Relaxed structures from a DFT study of a Si dangling bond (backed by two Si and one Ge) near the interface of HfO2/SiO2 on Si0.5Ge0.5(001) strained to Si

They can include metastable forms and reference structures, such as a clean host or a free molecule. Learned potentials proposed many of the starting structures, and made any amorphous part.

A reaction's end (Ge40H5Hf33O130Si82, net moment 1 μB), relaxed in r2SCAN:
290
Lattice="10.8885 0 0 0 10.8885 0 1.0953 -0.3708 38.3968" pbc="T T T"
O 8.326 8.139 0.036
Si 4.046 3.877 0.145
Si 9.475 9.288 0.122
Si 1.984 7.072 0.226
Si 4.051 9.455 0.214
Si 1.606 1.756 0.256
Si 7.225 6.984 0.332
Si 7.498 1.825 0.411
Si 9.132 3.635 0.421
Si 0.218 8.127 1.423
Si 2.847 0.109 1.481
Si 5.661 2.769 1.528
Ge 5.617 8.245 1.518
Si 8.495 0.062 1.552
Si 3.042 5.507 1.56
Ge 0.087 2.817 1.662
Si 8.323 5.429 1.666
Si 4.27 1.398 2.895
Si 9.778 6.809 2.921
Ge 1.556 9.533 2.872
Ge 7.037 9.621 2.926
Ge 1.569 4.216 2.962
Ge 4.333 6.858 3.015
Ge 9.767 1.337 3.094
Ge 6.944 4.107 3.052
Si 5.608 0.045 4.326
Si 2.933 2.766 4.289
Si 2.94 8.242 4.343
Si 8.404 8.191 4.28
Ge 0.274 -0.028 4.438
Si 8.375 2.753 4.405
Si 0.189 5.512 4.393
Ge 5.651 5.505 4.484
Ge 1.589 6.865 5.75
Ge 1.635 1.431 5.788
Ge 6.997 1.379 5.75
Ge 4.205 4.111 5.787
Si 9.743 4.117 5.773
Ge 7.086 6.897 5.809
Ge 9.693 9.524 5.777
Si 4.301 9.569 5.753
Si 2.99 0.046 7.163
Si 8.375 0.047 7.162
Ge 5.636 2.764 7.173
Si 11.081 2.757 7.171
Si 2.919 5.522 7.188
Si 8.418 5.472 7.178
Ge 0.207 8.19 7.202
Si 5.637 8.216 7.179
Ge 4.288 1.41 8.621
Si 9.726 1.39 8.552
Ge 1.576 4.133 8.568
Ge 7.022 4.142 8.586
Si 4.298 6.832 8.576
Ge 9.717 6.828 8.63
Ge 1.618 9.587 8.566
Ge 7.038 9.568 8.571
Si 11.071 0.019 9.921
Ge 5.696 0.055 10.024
Si 8.365 2.728 9.951
Si 2.97 2.834 9.996
Si 5.623 5.475 9.994
Ge 11.103 5.469 10.046
Si 2.976 8.204 9.96
Si 8.377 8.225 10.015
Ge 1.581 1.397 11.249
Ge 9.64 4.102 11.39
Ge 1.623 6.884 11.408
Ge 6.982 6.854 11.39
Ge 4.318 9.552 11.403
Si 9.764 9.566 11.364
Ge 7.068 1.414 11.479
Si 4.333 4.128 11.458
Si 2.948 0.102 12.674
Ge 11.065 2.681 12.696
Si 8.437 -0.028 12.814
Si 8.309 5.497 12.806
Si 3.01 5.553 12.809
Si 11.077 8.215 12.779
Si 5.656 2.744 12.902
Ge 5.692 8.252 12.932
Ge 1.563 4.134 13.99
Ge 1.607 9.63 14.047
Si 9.709 6.847 14.139
Si 4.259 1.324 14.201
Ge 9.746 1.325 14.226
Ge 6.976 4.163 14.312
Ge 4.22 6.938 14.373
Ge 7.183 9.575 14.362
Si 10.906 5.253 15.343
Si 2.62 2.558 15.353
Si 0.523 0.23 15.504
Si 8.706 3.009 15.481
Si 5.847 5.821 15.64
Si 3.176 8.756 15.59
Si 8.28 7.873 15.745
O 1.515 1.472 15.883
O 9.831 4.131 15.937
O 7.049 6.849 16.042
Si 4.573 10.653 15.991
H 0.757 5.903 16.446
O 3.073 3.334 16.71
H 5.873 10.456 16.675
O 8.173 2.243 16.82
O 11.192 10.319 16.923
H 3.716 0.406 17.034
O 2.335 8.551 17.017
O 5.142 5.461 17.061
O 8.931 8.103 17.242
Si 1.234 9.384 17.891
O 6.475 3.575 18.227
Si 7.865 2.75 18.326
Si 2.593 3.408 18.257
O 10.036 5.949 18.322
O 1.072 4.017 18.365
Si 5.318 4.679 18.453
Si 9.754 7.531 18.53
O 11.151 8.33 18.633
O 9.233 3.504 18.807
O 2.665 1.935 18.894
O 3.824 4.24 18.941
Si 10.512 4.525 18.959
O 1.987 10.277 19.013
O 7.469 1.522 19.274
O 5.945 5.602 19.626
Si 2.072 0.782 19.841
O 8.94 7.751 19.948
O 11.452 1.284 20.202
O 6.666 10.098 20.297
O 10.743 4.756 20.532
Si 7.533 0.572 20.567
O 9.125 0.273 20.764
Si 6.399 5.207 21.133
O 2.938 0.608 21.189
Si 10.391 1.048 21.372
O 7.843 4.545 21.389
Si 9.188 8.011 21.538
Hf 6.008 8.821 21.627
O 5.298 4.17 21.759
O 6.398 6.68 21.837
O 10.376 8.959 21.88
O 7.072 1.243 21.955
O 3.267 5.774 21.977
Hf 9.73 4.485 22.141
O 10.042 2.437 22.213
O 4.159 8.248 22.196
O 9.322 6.6 22.39
O 7.862 8.601 22.382
O 2.86 3.161 22.487
Si 3.901 4.382 22.511
O 1.561 7.711 22.458
O 11.041 0.291 22.652
Si 3.025 7.201 22.683
O 5.399 10.298 22.889
Hf 3.158 1.05 23.103
Hf 0.698 9.245 23.427
O 11.303 4.834 23.458
O 2.589 9.971 23.598
Hf 7.593 6.659 23.657
Hf 6.588 0.87 23.846
O 4.912 1.977 23.898
O 1.597 1.827 24.044
O 6.481 5.026 24.134
O 3.85 4.619 24.168
Hf 10.444 1.554 24.274
O 8.418 1.999 24.316
O 8.872 4.884 24.265
O 3.356 7.225 24.358
O 5.889 7.635 24.361
Hf 4.447 9.212 24.439
Hf 1.855 3.843 24.485
Hf 10.442 6.048 25.049
O 11.474 7.844 24.968
O 10.645 10.616 25.047
O 8.747 7.473 25.105
O 6.231 10.166 25.203
Hf 7.514 3.624 25.325
Hf 5.051 5.94 25.299
O 3.726 0.351 25.367
O 11.011 3.09 25.571
O 1.392 5.496 25.779
O 6.593 1.689 25.857
Hf 4.554 2.216 26.033
O 2.728 3.025 26.209
O 5.599 4.028 26.245
Hf 2.167 7.334 26.32
O 3.727 8.788 26.341
O 6.716 6.286 26.635
O 3.771 6.042 26.821
O 8.615 9.787 26.836
O 9.805 6.012 26.924
Hf 6.829 -0.229 27.068
Hf 8.312 7.604 27.099
Hf 10.534 10.435 27.101
O 1.468 0.791 27.16
O 8.01 3.772 27.216
O 1.292 9.135 27.179
Hf 3.032 10.489 27.215
O 9.938 1.468 27.343
Hf 0.954 2.731 27.469
O 4.705 0.903 27.662
O 6.508 8.83 27.866
Hf 6.525 4.93 28.205
O 9.986 7.962 28.334
O 1.956 6.919 28.382
O 7.281 1.149 28.5
O 10.405 3.929 28.513
O 2.257 3.808 28.629
Hf 8.892 2.51 28.688
O 4.921 3.682 28.768
Hf 3.393 5.49 28.804
O 8.038 6.188 28.862
Hf 9.971 5.87 29.064
O 5.24 6.403 29.157
O 2.785 9.735 29.176
O 10.636 10.351 29.186
Hf 0.848 8.528 29.289
Hf 5.615 1.895 29.516
O 0.944 1.883 29.658
O 7.317 3.486 29.715
Hf 5.785 8.342 29.7
O 5.427 10.498 29.968
O 3.747 1.52 30.207
O 11.084 6.953 30.426
Hf 2.378 2.986 30.509
O 9.296 1.896 30.582
O 2.924 5.13 30.691
O 7.402 8.22 30.678
Hf 3.623 10.376 30.828
Hf 10.919 0.507 30.895
O 9.557 4.682 31.046
O 4.42 8.482 31.195
O 0.939 9.377 31.198
O 5.87 2.521 31.549
Hf 7.948 3.259 31.705
O 1.966 0.872 31.912
O 1.076 3.704 31.959
Si 7.731 8.42 32.247
Si 10.597 4.518 32.263
O 3.522 3.397 32.38
O 7.097 4.944 32.388
O 9.192 7.859 32.514
Hf 11.184 7.884 32.453
O 9.9 0.11 32.586
O 2.413 7.227 32.57
O 7.481 9.968 32.619
Si 4.852 2.618 32.825
Hf 2.532 5.199 32.769
O 7.824 1.721 32.937
O 11.254 5.827 32.931
O 3.234 9.853 33.004
O 6.52 7.607 33.064
Si 8.427 0.262 33.23
O 4.282 1.134 33.196
Si 2.77 0.491 33.299
O 4.746 5.959 33.251
Hf 4.077 7.967 33.265
O 9.781 3.594 33.36
Si 6.396 5.954 33.402
O 5.46 3.337 34.158
O 11.219 8.735 34.244
O 1.947 0.791 34.619
O 2.46 5.213 34.731
O 7.207 5.858 34.817
O 8.282 0.081 34.853
Si 10.003 3.447 35.023
O 3.439 7.632 35.124
O 11.528 2.892 35.371
O 8.804 2.528 35.559
O 3.506 2.56 35.636
O 9.669 4.932 35.554
O 9.282 7.484 35.556
Si 1.978 1.969 35.744
Si 5.134 2.816 35.686
Si 2.466 6.468 35.749
Si 10.781 8.154 35.677
O 6.213 1.583 35.819
Si 8.516 6.071 35.77
Si 7.826 1.259 35.861
O 11.847 6.993 36.04
O 5.472 3.814 36.935
O 10.845 9.234 36.923
O 1.894 1.27 37.204
O 2.896 5.902 37.214
O 7.918 5.975 37.277
O 8.162 0.799 37.363
H 5.753 9.633 37.369
H 10.704 3.683 37.485
O 4.027 7.963 38.19
O 3.955 2.392 38.386

A reaction's end (Ge40H5Hf33O130Si82, net moment 1 μB), relaxed in HSE06:
290
Lattice="10.8885 0 0 0 10.8885 0 1.0953 -0.3708 38.3968" pbc="T T T"
O 2.847 2.73 0.028
O 8.312 8.114 0.075
Si 9.461 9.257 0.149
Si 4.031 3.842 0.174
Si 1.968 7.049 0.246
Si 4.031 9.432 0.239
Si 1.597 1.722 0.281
Si 7.477 1.796 0.444
Si 7.211 6.959 0.355
Si 9.105 3.602 0.455
Si 0.201 8.094 1.446
Si 2.831 0.083 1.509
Ge 5.597 8.216 1.537
Si 8.474 0.03 1.575
Si 5.64 2.737 1.557
Si 3.021 5.478 1.577
Ge 0.067 2.783 1.68
Si 8.302 5.402 1.69
Si 4.249 1.371 2.921
Si 9.758 6.779 2.941
Ge 1.536 9.505 2.891
Ge 7.011 9.592 2.948
Ge 1.546 4.188 2.979
Ge 4.312 6.828 3.033
Ge 9.746 1.306 3.114
Ge 6.923 4.08 3.073
Si 5.578 0.015 4.348
Si 2.91 2.737 4.306
Si 8.381 8.16 4.295
Si 8.355 2.726 4.42
Si 0.164 5.48 4.41
Si 2.919 8.215 4.359
Ge 5.628 5.476 4.504
Ge 0.254 10.828 4.457
Ge 6.973 1.35 5.761
Ge 1.61 1.403 5.807
Ge 4.18 4.083 5.804
Si 9.717 4.089 5.791
Ge 1.565 6.838 5.76
Ge 7.064 6.869 5.828
Si 4.268 9.544 5.776
Ge 9.668 9.494 5.793
Si 2.952 0.014 7.191
Si 8.348 0.019 7.171
Ge 5.612 2.731 7.184
Si 11.053 2.727 7.185
Si 8.394 5.443 7.196
Si 2.896 5.498 7.197
Si 5.611 8.193 7.189
Ge 11.069 8.156 7.214
Ge 4.265 1.378 8.633
Si 9.692 1.361 8.562
Ge 1.55 4.108 8.57
Ge 6.995 4.11 8.599
Si 4.271 6.814 8.581
Ge 9.695 6.8 8.649
Ge 7.017 9.539 8.582
Ge 1.567 9.557 8.599
Ge 5.677 0.024 10.035
Si 10.999 -0.016 9.952
Si 8.344 2.698 9.964
Si 2.944 2.81 9.989
Si 5.593 5.455 9.987
Si 2.949 8.177 9.972
Si 8.354 8.197 10.028
Ge 11.081 5.436 10.058
Ge 1.54 1.372 11.223
Si 4.299 4.119 11.439
Ge 9.619 4.071 11.405
Ge 6.966 6.812 11.386
Ge 1.594 6.857 11.421
Ge 4.298 9.522 11.412
Si 9.687 9.542 11.429
Ge 7.037 1.394 11.494
Si 2.918 0.094 12.636
Ge 11.046 2.642 12.694
Si 2.982 5.515 12.811
Si 8.296 5.47 12.81
Si 11.051 8.191 12.79
Si 8.348 -0.047 12.897
Si 5.622 2.753 12.867
Ge 5.662 8.184 12.918
Ge 1.558 4.075 13.999
Ge 1.61 9.612 14.025
Si 4.249 1.314 14.139
Si 9.693 6.82 14.15
Ge 9.75 1.287 14.245
Ge 6.965 4.125 14.308
Ge 4.208 6.874 14.378
Ge 7.061 9.527 14.469
Si 10.899 5.22 15.328
Si 2.645 2.511 15.359
Si 5.048 10.412 15.435
Si 0.55 0.196 15.507
Si 8.705 2.978 15.48
Si 3.262 8.79 15.508
Si 5.852 5.777 15.654
Si 8.273 7.83 15.763
O 1.57 1.405 15.896
O 9.814 4.111 15.92
O 7.058 6.792 16.069
H 0.752 5.866 16.43
O 3.092 3.3 16.708
O 8.185 2.213 16.822
O 11.226 10.287 16.922
O 2.514 8.699 16.993
O 5.145 5.429 17.076
O 8.966 8.062 17.24
Si 1.316 9.384 17.867
O 6.504 3.555 18.216
Si 7.894 2.733 18.324
Si 2.615 3.367 18.254
O 10.087 5.92 18.325
O 1.103 3.983 18.376
Si 5.336 4.636 18.458
Si 9.833 7.506 18.506
O 11.264 8.253 18.534
O 9.261 3.49 18.79
O 2.69 1.888 18.872
O 3.848 4.189 18.942
Si 10.543 4.496 18.965
O 2.001 10.256 19.043
O 7.504 1.528 19.295
H 5.134 8.494 19.415
O 5.952 5.551 19.64
H 5.039 7.78 19.652
Si 2.099 0.768 19.855
O 9.05 7.762 19.932
O 0.6 1.283 20.226
O 6.706 10.119 20.305
O 10.753 4.716 20.538
Si 7.57 0.581 20.587
O 9.161 0.281 20.777
O 2.971 0.609 21.196
Si 6.401 5.177 21.154
Si 10.425 1.046 21.392
O 7.847 4.531 21.419
Si 9.217 7.993 21.534
Hf 6.008 8.803 21.583
O 5.298 4.15 21.782
O 6.382 6.655 21.839
O 10.376 8.948 21.941
O 7.107 1.246 21.972
O 3.291 5.776 22.005
O 10.068 2.426 22.238
Hf 9.744 4.475 22.155
O 4.187 8.246 22.284
O 7.86 8.557 22.333
O 9.331 6.58 22.377
O 2.863 3.165 22.512
Si 3.908 4.376 22.538
O 1.588 7.714 22.481
O 11.072 0.285 22.667
Si 3.042 7.193 22.726
O 5.445 10.271 22.888
Hf 3.158 1.045 23.118
O 11.305 4.824 23.479
Hf 0.72 9.242 23.459
O 2.611 9.972 23.614
Hf 7.598 6.645 23.651
Hf 6.599 0.858 23.849
O 4.913 1.951 23.902
O 1.606 1.83 24.059
O 3.863 4.608 24.189
O 6.497 5.017 24.157
Hf 10.46 1.55 24.288
O 8.432 1.991 24.338
O 8.88 4.876 24.268
O 3.366 7.205 24.393
O 5.909 7.607 24.396
Hf 4.479 9.193 24.436
Hf 1.863 3.84 24.512
O 11.486 7.834 24.989
Hf 10.448 6.041 25.063
O 8.751 7.446 25.108
O 10.662 10.614 25.063
O 6.244 10.161 25.213
Hf 7.526 3.615 25.345
Hf 5.069 5.922 25.33
O 3.734 0.348 25.389
O 11.024 3.077 25.591
O 1.396 5.491 25.794
O 6.596 1.683 25.853
Hf 4.561 2.197 26.037
O 2.736 3.015 26.226
O 5.612 4.014 26.265
Hf 2.183 7.324 26.34
O 3.732 8.786 26.342
O 6.726 6.269 26.666
O 3.78 6.033 26.845
O 8.632 9.77 26.848
O 9.805 6 26.937
Hf 6.848 -0.241 27.076
Hf 8.325 7.584 27.111
Hf 10.552 10.429 27.118
O 1.48 0.777 27.182
O 8.012 3.756 27.241
O 1.305 9.124 27.201
Hf 3.045 10.475 27.231
O 9.955 1.458 27.369
Hf 0.963 2.715 27.492
O 4.718 0.899 27.673
O 6.528 8.827 27.887
Hf 6.538 4.919 28.232
O 10.001 7.937 28.348
O 1.97 6.907 28.4
O 7.286 1.141 28.507
O 10.411 3.916 28.531
Hf 8.899 2.498 28.707
O 2.266 3.791 28.651
O 4.935 3.68 28.8
Hf 3.404 5.474 28.824
O 8.051 6.176 28.88
Hf 9.982 5.86 29.076
O 5.246 6.399 29.178
O 2.799 9.721 29.196
O 10.648 10.331 29.198
Hf 0.859 8.513 29.304
Hf 5.623 1.881 29.532
O 0.951 1.87 29.686
O 7.325 3.464 29.739
Hf 5.797 8.337 29.718
O 5.432 10.488 29.978
O 3.758 1.509 30.226
O 11.09 6.939 30.441
Hf 2.386 2.972 30.531
O 9.295 1.87 30.595
O 2.925 5.107 30.707
O 7.408 8.22 30.703
Hf 3.634 10.368 30.846
Hf 10.921 0.486 30.909
O 9.571 4.646 31.085
O 4.44 8.483 31.22
O 0.933 9.358 31.211
O 5.882 2.495 31.575
Hf 7.958 3.238 31.728
O 1.975 0.847 31.928
O 1.095 3.686 31.99
Si 10.614 4.492 32.296
Si 7.745 8.408 32.268
O 3.539 3.387 32.391
O 7.106 4.919 32.42
O 9.203 7.845 32.525
Hf 11.192 7.863 32.47
O 9.91 0.095 32.604
O 2.429 7.213 32.588
O 7.497 9.95 32.652
Si 4.858 2.598 32.843
Hf 2.547 5.187 32.786
O 11.272 5.809 32.942
O 7.845 1.704 32.961
O 3.245 9.84 33.022
O 6.54 7.588 33.083
O 4.28 1.12 33.21
Si 8.443 0.246 33.254
Si 2.773 0.472 33.316
O 4.766 5.953 33.274
Hf 4.09 7.954 33.284
O 9.812 3.575 33.403
Si 6.413 5.94 33.424
O 5.453 3.309 34.184
O 11.213 8.707 34.267
O 1.949 0.776 34.632
O 2.474 5.209 34.746
O 7.219 5.845 34.839
O 8.296 0.065 34.876
Si 10.019 3.423 35.062
O 3.456 7.621 35.143
O 11.539 2.868 35.419
O 8.823 2.498 35.589
O 9.668 4.902 35.594
O 9.295 7.452 35.587
O 3.512 2.521 35.667
Si 5.136 2.782 35.71
Si 10.788 8.13 35.702
O 6.225 1.561 35.833
Si 1.985 1.935 35.772
Si 8.522 6.047 35.798
Si 2.482 6.459 35.765
Si 7.836 1.238 35.883
O 11.866 6.984 36.06
O 5.465 3.769 36.967
O 10.839 9.201 36.954
O 1.903 1.224 37.224
O 2.902 5.89 37.229
O 7.912 5.956 37.299
O 8.152 0.784 37.389
H 5.727 9.611 37.392
H 10.665 3.645 37.516
O 3.998 7.951 38.229

A reaction's end (Ge40H5Hf33O130Si82, net moment 1 μB), relaxed in HSE06:
290
Lattice="10.8885 0 0 0 10.8885 0 1.0953 -0.3708 38.3968" pbc="T T T"
O 2.863 2.727 0.024
O 8.329 8.111 0.073
Si 9.476 9.257 0.147
Si 4.044 3.843 0.171
Si 1.983 7.051 0.244
Si 4.047 9.432 0.236
Si 1.611 1.722 0.281
Si 7.492 1.797 0.441
Si 7.225 6.96 0.355
Si 9.12 3.603 0.453
Si 0.218 8.097 1.444
Si 2.848 0.083 1.507
Ge 5.614 8.219 1.537
Si 8.492 0.032 1.57
Si 5.656 2.74 1.555
Si 3.038 5.48 1.573
Ge 0.084 2.787 1.679
Si 8.319 5.402 1.689
Si 4.268 1.37 2.919
Si 9.777 6.78 2.939
Ge 1.554 9.505 2.891
Ge 7.033 9.594 2.944
Ge 1.565 4.19 2.976
Ge 4.329 6.829 3.03
Ge 9.764 1.307 3.111
Ge 6.94 4.081 3.073
Si 5.605 0.017 4.344
Si 2.93 2.74 4.303
Si 8.402 8.162 4.293
Si 8.375 2.727 4.419
Si 0.185 5.483 4.408
Si 2.938 8.215 4.359
Ge 5.646 5.479 4.502
Ge 0.273 10.831 4.455
Ge 1.633 1.406 5.803
Ge 6.995 1.353 5.764
Ge 4.199 4.085 5.802
Si 9.741 4.09 5.787
Ge 1.586 6.838 5.762
Ge 7.085 6.871 5.825
Si 4.299 9.542 5.767
Ge 9.688 9.496 5.792
Si 2.991 0.02 7.174
Si 8.373 0.022 7.174
Ge 5.633 2.738 7.184
Si 11.077 2.731 7.183
Si 8.417 5.445 7.19
Si 2.916 5.497 7.202
Si 5.633 8.19 7.191
Ge 11.092 8.162 7.214
Ge 4.285 1.385 8.634
Si 9.723 1.364 8.561
Ge 1.572 4.106 8.579
Ge 7.019 4.116 8.597
Si 4.296 6.807 8.586
Ge 9.714 6.801 8.644
Ge 7.035 9.543 8.581
Ge 1.617 9.56 8.575
Si 11.069 -0.007 9.925
Ge 5.696 0.03 10.034
Si 8.364 2.701 9.958
Si 2.969 2.811 10.004
Si 5.62 5.45 10.001
Si 2.975 8.178 9.968
Si 8.373 8.2 10.024
Ge 11.101 5.442 10.058
Ge 1.576 1.372 11.252
Ge 9.635 4.076 11.4
Ge 6.976 6.832 11.398
Ge 1.622 6.858 11.418
Ge 4.315 9.529 11.411
Si 9.764 9.541 11.366
Ge 7.067 1.391 11.489
Si 4.33 4.105 11.463
Si 2.944 0.08 12.676
Ge 11.062 2.654 12.7
Si 8.445 -0.05 12.813
Si 3.012 5.529 12.816
Si 8.304 5.475 12.808
Si 11.07 8.19 12.781
Si 5.65 2.721 12.903
Ge 5.683 8.226 12.938
Ge 1.566 4.105 13.992
Ge 1.604 9.604 14.046
Si 9.705 6.82 14.139
Si 4.256 1.299 14.199
Ge 9.748 1.299 14.235
Ge 6.971 4.141 14.312
Ge 4.218 6.914 14.386
Ge 7.202 9.535 14.355
Si 10.9 5.224 15.335
Si 2.623 2.53 15.356
Si 0.53 0.205 15.507
Si 8.699 2.986 15.481
Si 5.852 5.799 15.65
Si 3.176 8.74 15.589
Si 8.287 7.841 15.754
O 1.526 1.439 15.879
O 9.821 4.108 15.922
O 7.052 6.828 16.045
Si 4.582 10.627 15.975
H 0.741 5.872 16.444
H 5.906 10.405 16.605
O 3.065 3.309 16.714
O 8.166 2.228 16.822
O 11.201 10.298 16.925
H 3.774 0.391 17.048
O 2.348 8.543 17.022
O 5.158 5.432 17.07
O 8.939 8.073 17.248
Si 1.244 9.369 17.893
O 6.477 3.547 18.246
Si 7.871 2.73 18.329
Si 2.59 3.388 18.258
O 10.053 5.935 18.337
O 1.076 4.006 18.375
Si 5.322 4.652 18.462
Si 9.767 7.515 18.537
O 11.162 8.315 18.63
O 9.235 3.494 18.798
O 2.653 1.918 18.898
O 3.827 4.213 18.937
Si 10.515 4.507 18.967
O 1.991 10.261 19.017
O 7.49 1.503 19.282
O 5.942 5.571 19.64
Si 2.069 0.765 19.846
O 8.962 7.741 19.957
O 11.449 1.253 20.215
O 6.668 10.083 20.301
O 10.73 4.721 20.541
Si 7.535 0.553 20.575
O 9.124 0.254 20.783
Si 6.391 5.187 21.148
O 2.937 0.603 21.191
Si 10.391 1.026 21.386
O 7.831 4.529 21.416
Si 9.19 7.987 21.549
Hf 6.007 8.8 21.624
O 5.286 4.161 21.778
O 6.388 6.661 21.845
O 10.367 8.932 21.922
O 7.068 1.22 21.959
O 3.261 5.766 22.001
O 10.043 2.413 22.226
Hf 9.723 4.465 22.153
O 4.165 8.233 22.211
O 9.315 6.574 22.394
O 7.857 8.567 22.379
O 2.857 3.157 22.509
Si 3.895 4.376 22.532
O 1.57 7.709 22.474
O 11.04 0.272 22.665
Si 3.029 7.195 22.702
O 5.422 10.263 22.904
Hf 3.145 1.04 23.105
Hf 0.705 9.234 23.448
O 11.285 4.809 23.477
O 2.6 9.964 23.607
Hf 7.586 6.64 23.663
Hf 6.587 0.853 23.851
O 4.899 1.941 23.904
O 1.59 1.82 24.046
O 3.848 4.609 24.185
O 6.48 5.013 24.157
Hf 10.444 1.544 24.281
O 8.415 1.987 24.329
O 8.864 4.869 24.277
O 3.358 7.218 24.373
O 5.888 7.612 24.383
Hf 1.85 3.832 24.504
Hf 4.453 9.199 24.455
O 11.473 7.83 24.984
Hf 10.435 6.035 25.06
O 8.742 7.445 25.115
O 10.65 10.612 25.064
O 6.231 10.159 25.22
Hf 7.509 3.611 25.345
Hf 5.052 5.921 25.323
O 3.722 0.332 25.393
O 11.015 3.066 25.588
O 1.387 5.487 25.784
O 6.585 1.68 25.854
Hf 4.549 2.191 26.035
O 2.724 3.006 26.218
O 5.595 4.01 26.263
Hf 2.166 7.319 26.337
O 3.72 8.776 26.353
O 6.714 6.267 26.658
O 3.765 6.031 26.838
O 9.802 5.999 26.937
O 8.622 9.769 26.851
Hf 6.838 -0.244 27.081
Hf 8.315 7.582 27.114
Hf 10.541 10.428 27.117
O 1.472 0.773 27.185
O 7.999 3.753 27.239
O 1.293 9.12 27.2
Hf 3.033 10.471 27.239
O 9.946 1.456 27.371
Hf 0.953 2.711 27.489
O 4.707 0.897 27.674
O 6.521 8.822 27.888
Hf 6.527 4.918 28.228
O 1.954 6.901 28.394
O 9.989 7.934 28.351
O 7.276 1.14 28.508
O 10.402 3.913 28.529
O 2.259 3.787 28.646
Hf 8.889 2.497 28.707
O 4.926 3.679 28.801
Hf 3.393 5.472 28.82
O 8.041 6.173 28.876
Hf 9.974 5.857 29.076
O 5.234 6.397 29.172
O 2.788 9.716 29.2
O 10.64 10.328 29.198
Hf 0.847 8.51 29.304
Hf 5.615 1.881 29.531
O 0.944 1.868 29.686
O 7.317 3.465 29.738
Hf 5.791 8.333 29.719
O 5.424 10.481 29.974
O 3.751 1.505 30.226
O 11.083 6.935 30.44
Hf 2.38 2.97 30.528
O 9.288 1.868 30.594
O 2.916 5.105 30.703
O 7.402 8.215 30.704
Hf 3.629 10.364 30.848
Hf 10.915 0.484 30.909
O 9.566 4.643 31.084
O 4.435 8.479 31.22
O 0.924 9.355 31.211
O 5.878 2.492 31.573
Hf 7.952 3.237 31.727
O 1.97 0.842 31.929
O 1.091 3.683 31.988
Si 10.61 4.488 32.295
Si 7.741 8.406 32.269
O 3.537 3.386 32.388
O 7.104 4.918 32.422
O 9.199 7.844 32.526
Hf 11.188 7.86 32.471
O 9.905 0.095 32.604
O 2.427 7.21 32.587
O 7.493 9.949 32.65
Si 4.854 2.596 32.842
Hf 2.543 5.184 32.785
O 11.269 5.805 32.94
O 7.84 1.703 32.961
O 3.242 9.837 33.022
O 6.537 7.587 33.085
O 4.275 1.118 33.208
Si 8.438 0.245 33.254
Si 2.769 0.469 33.317
O 4.764 5.951 33.275
Hf 4.088 7.95 33.285
O 9.811 3.571 33.403
Si 6.412 5.939 33.427
O 5.452 3.306 34.181
O 11.214 8.705 34.265
O 1.949 0.773 34.635
O 2.473 5.207 34.745
O 7.22 5.844 34.84
O 8.294 0.063 34.876
Si 10.02 3.421 35.062
O 3.453 7.62 35.142
O 11.541 2.866 35.418
O 8.824 2.497 35.588
O 9.669 4.9 35.592
O 9.297 7.451 35.586
O 3.514 2.521 35.665
Si 5.138 2.781 35.709
Si 10.79 8.128 35.701
O 6.227 1.559 35.833
Si 1.987 1.934 35.774
Si 8.524 6.046 35.799
Si 2.482 6.457 35.765
Si 7.838 1.236 35.884
O 11.865 6.979 36.059
O 5.472 3.771 36.963
O 10.847 9.201 36.95
O 1.911 1.224 37.226
O 2.908 5.891 37.228
O 7.92 5.956 37.301
O 8.158 0.783 37.389
H 5.743 9.611 37.39
H 10.68 3.649 37.514
O 4.017 7.949 38.224
